Relaxed structures from a DFT study of these cases:
- Ti in place of one Al atom in the top plane of the Al-terminated θ-CuAl2(001) surface
- Ti in place of one Al atom 2.3 Å below the Al-terminated θ-CuAl2(001) surface
- Ti in place of one Al atom 4.7 Å below the Al-terminated θ-CuAl2(001) surface

They can include metastable forms, forms that only their symmetry keeps from distorting, and reference structures, such as a clean host or a free molecule. Many lattices were held, and may come from another functional. Learned potentials proposed many of the starting structures, and made any amorphous part.

A slab (47 Al, 20 Cu and 1 Ti atoms), relaxed in rev-vdW-DF2 with the first 24 atoms held:
68
Lattice="8.5418 0 0 0 8.5418 0 0 0 25.7" pbc="T T F"
Al 2.135 0.783 5.5
Al 5.054 2.135 5.5
Al 7.758 2.135 5.5
Al 2.135 3.488 5.5
Al 6.406 5.054 5.5
Al 0.783 6.406 5.5
Al 3.488 6.406 5.5
Al 6.406 7.758 5.5
Cu 0 0 6.717
Cu 4.271 0 6.717
Cu 0 4.271 6.717
Cu 4.271 4.271 6.717
Al 6.406 0.783 7.934
Al 0.783 2.135 7.934
Al 3.488 2.135 7.934
Al 6.406 3.488 7.934
Al 2.135 5.054 7.934
Al 5.054 6.406 7.934
Al 7.758 6.406 7.934
Al 2.135 7.758 7.934
Cu 0 0 9.15
Cu 4.271 0 9.15
Cu 0 4.271 9.15
Cu 4.271 4.271 9.15
Al 2.145 0.774 10.364
Al 5.052 2.136 10.356
Al 7.776 2.136 10.36
Al 2.145 3.497 10.364
Al 6.409 5.038 10.359
Al 0.788 6.407 10.353
Al 3.504 6.407 10.381
Al 6.409 7.773 10.359
Cu 4.285 0.014 11.57
Cu 0.014 4.281 11.556
Cu 4.285 4.258 11.57
Cu 0.014 8.533 11.556
Al 0.786 2.137 12.744
Al 6.428 0.79 12.775
Al 3.511 2.137 12.77
Al 6.428 3.483 12.776
Al 2.171 5.061 12.767
Al 5.043 6.408 12.779
Al 7.759 6.407 12.761
Al 2.17 7.754 12.767
Cu 4.294 0.018 14.011
Cu 0.035 4.285 13.973
Cu 4.294 4.256 14.011
Cu 0.034 8.531 13.972
Al 2.154 0.79 15.134
Al 2.155 3.487 15.136
Al 6.446 5.048 15.113
Al 6.446 7.767 15.113
Al 5.084 2.137 15.213
Al 7.79 2.138 15.151
Al 0.9 6.408 15.151
Al 3.708 6.408 15.318
Cu 4.374 0.022 16.545
Cu 4.372 4.252 16.546
Cu 0.04 4.351 16.466
Cu 0.042 8.467 16.462
Al 3.281 2.137 17.395
Ti 5.835 6.407 17.351
Al 0.626 2.137 17.535
Al 2.266 5.054 17.452
Al 2.266 7.768 17.451
Al 6.524 0.769 17.575
Al 6.52 3.493 17.568
Al 8.462 6.411 17.96

A slab (47 Al, 20 Cu and 1 Ti atoms), relaxed in rev-vdW-DF2 with the first 24 atoms held:
68
Lattice="8.5418 0 0 0 8.5418 0 0 0 25.7" pbc="T T F"
Al 2.135 0.783 5.5
Al 5.054 2.135 5.5
Al 7.758 2.135 5.5
Al 2.135 3.488 5.5
Al 6.406 5.054 5.5
Al 0.783 6.406 5.5
Al 3.488 6.406 5.5
Al 6.406 7.758 5.5
Cu 0 0 6.717
Cu 4.271 0 6.717
Cu 0 4.271 6.717
Cu 4.271 4.271 6.717
Al 6.406 0.783 7.934
Al 0.783 2.135 7.934
Al 3.488 2.135 7.934
Al 6.406 3.488 7.934
Al 2.135 5.054 7.934
Al 5.054 6.406 7.934
Al 7.758 6.406 7.934
Al 2.135 7.758 7.934
Cu 0 0 9.15
Cu 4.271 0 9.15
Cu 0 4.271 9.15
Cu 4.271 4.271 9.15
Al 0.786 6.406 10.348
Al 2.149 0.775 10.379
Al 5.048 2.136 10.359
Al 7.771 2.136 10.354
Al 2.149 3.497 10.379
Al 6.423 5.049 10.369
Al 3.511 6.406 10.382
Al 6.423 7.764 10.368
Cu 0.033 0.004 11.556
Cu 0.032 4.267 11.557
Cu 4.286 4.276 11.564
Cu 4.286 8.537 11.563
Al 6.478 0.788 12.726
Al 0.821 2.135 12.736
Al 6.477 3.484 12.728
Al 5.162 6.406 12.731
Al 3.554 2.136 12.774
Al 2.173 5.066 12.809
Al 7.875 6.406 12.807
Al 2.173 7.743 12.807
Cu 0.092 0.061 13.989
Cu 0.091 4.209 13.991
Cu 4.407 4.274 13.966
Cu 4.408 8.539 13.965
Al 5.243 2.135 15.113
Al 6.588 5.047 15.147
Al 3.588 6.408 15.129
Al 6.589 7.765 15.145
Al 2.251 0.758 15.166
Al 2.251 3.513 15.17
Ti 0.829 6.406 15.228
Al 7.935 2.136 15.254
Cu 4.477 0.012 16.415
Cu 4.475 4.258 16.417
Cu 0.168 0.013 16.585
Cu 0.169 4.258 16.589
Al 3.673 2.134 17.421
Al 2.362 5.111 17.415
Al 7.637 6.407 17.416
Al 2.362 7.711 17.418
Al 6.562 0.827 17.489
Al 1.032 2.134 17.529
Al 6.561 3.446 17.492
Al 4.988 6.406 17.551

A slab (47 Al, 20 Cu and 1 Ti atoms), relaxed in rev-vdW-DF2 with the first 24 atoms held:
68
Lattice="8.5418 0 0 0 8.5418 0 0 0 25.7" pbc="T T F"
Al 2.135 0.783 5.5
Al 5.054 2.135 5.5
Al 7.758 2.135 5.5
Al 2.135 3.488 5.5
Al 6.406 5.054 5.5
Al 0.783 6.406 5.5
Al 3.488 6.406 5.5
Al 6.406 7.758 5.5
Cu 0 0 6.717
Cu 4.271 0 6.717
Cu 0 4.271 6.717
Cu 4.271 4.271 6.717
Al 6.406 0.783 7.934
Al 0.783 2.135 7.934
Al 3.488 2.135 7.934
Al 6.406 3.488 7.934
Al 2.135 5.054 7.934
Al 5.054 6.406 7.934
Al 7.758 6.406 7.934
Al 2.135 7.758 7.934
Cu 0 0 9.15
Cu 4.271 0 9.15
Cu 0 4.271 9.15
Cu 4.271 4.271 9.15
Al 2.091 0.785 10.343
Al 7.726 2.136 10.331
Al 2.091 3.486 10.343
Al 3.409 6.406 10.326
Al 4.987 2.135 10.382
Al 6.391 5.07 10.387
Al 0.688 6.406 10.405
Al 6.391 7.744 10.387
Cu 8.479 0.062 11.562
Cu 8.479 4.209 11.562
Cu 4.156 4.276 11.557
Cu 4.156 8.536 11.558
Al 3.397 2.136 12.74
Al 6.33 0.748 12.768
Al 0.7 2.135 12.796
Al 6.33 3.523 12.767
Al 1.981 5.047 12.773
Al 4.919 6.406 12.759
Ti 7.634 6.407 12.751
Al 1.98 7.766 12.773
Cu 4.145 0.008 13.971
Cu 8.46 0.046 14.048
Cu 8.46 4.226 14.047
Cu 4.145 4.264 13.971
Al 4.992 2.136 15.132
Al 6.344 5.081 15.138
Al 3.36 6.407 15.145
Al 6.344 7.733 15.139
Al 2.055 0.795 15.203
Al 7.701 2.136 15.25
Al 2.056 3.476 15.204
Al 0.642 6.407 15.185
Cu 4.21 4.287 16.429
Cu 4.211 8.526 16.43
Cu 8.467 0.016 16.569
Cu 8.47 4.255 16.568
Al 6.301 0.812 17.46
Al 0.871 2.135 17.507
Al 3.503 2.135 17.467
Al 6.302 3.469 17.463
Al 2.083 5.103 17.45
Al 4.948 6.405 17.468
Al 7.571 6.406 17.481
Al 2.082 7.716 17.453
